Relaxed crystal structures

ScSCl (Pmmn), relaxed in optB86b-vdW:
{"group": "Pmmn", "origin": 2, "cell": {"a": 3.664, "b": 5.091, "c": 7.36}, "sites": [["Sc", "2a", 0.25, 0.25, 0.1399], ["S", "2b", 0.25, 0.75, 0.1054], ["Cl", "2b", 0.25, 0.75, 0.6291]]}

LuSeBr (Pmmn), relaxed in optB86b-vdW:
{"group": "Pmmn", "origin": 2, "cell": {"a": 3.982, "b": 5.544, "c": 7.913}, "sites": [["Lu", "2a", 0.25, 0.25, 0.1388], ["Se", "2b", 0.25, 0.75, 0.1113], ["Br", "2b", 0.25, 0.75, 0.6203]]}

YSBr (Pmmn), relaxed in optB86b-vdW:
{"group": "Pmmn", "origin": 2, "cell": {"a": 4.048, "b": 5.363, "c": 7.994}, "sites": [["Y", "2a", 0.25, 0.25, 0.1408], ["S", "2b", 0.25, 0.75, 0.0899], ["Br", "2b", 0.25, 0.75, 0.6156]]}

ScSF (Pmmn), relaxed in optB86b-vdW:
{"group": "Pmmn", "origin": 2, "cell": {"a": 3.453, "b": 5.065, "c": 6.361}, "sites": [["Sc", "2a", 0.25, 0.25, 0.1689], ["S", "2b", 0.25, 0.75, 0.1361], ["F", "2b", 0.25, 0.75, 0.6565]]}
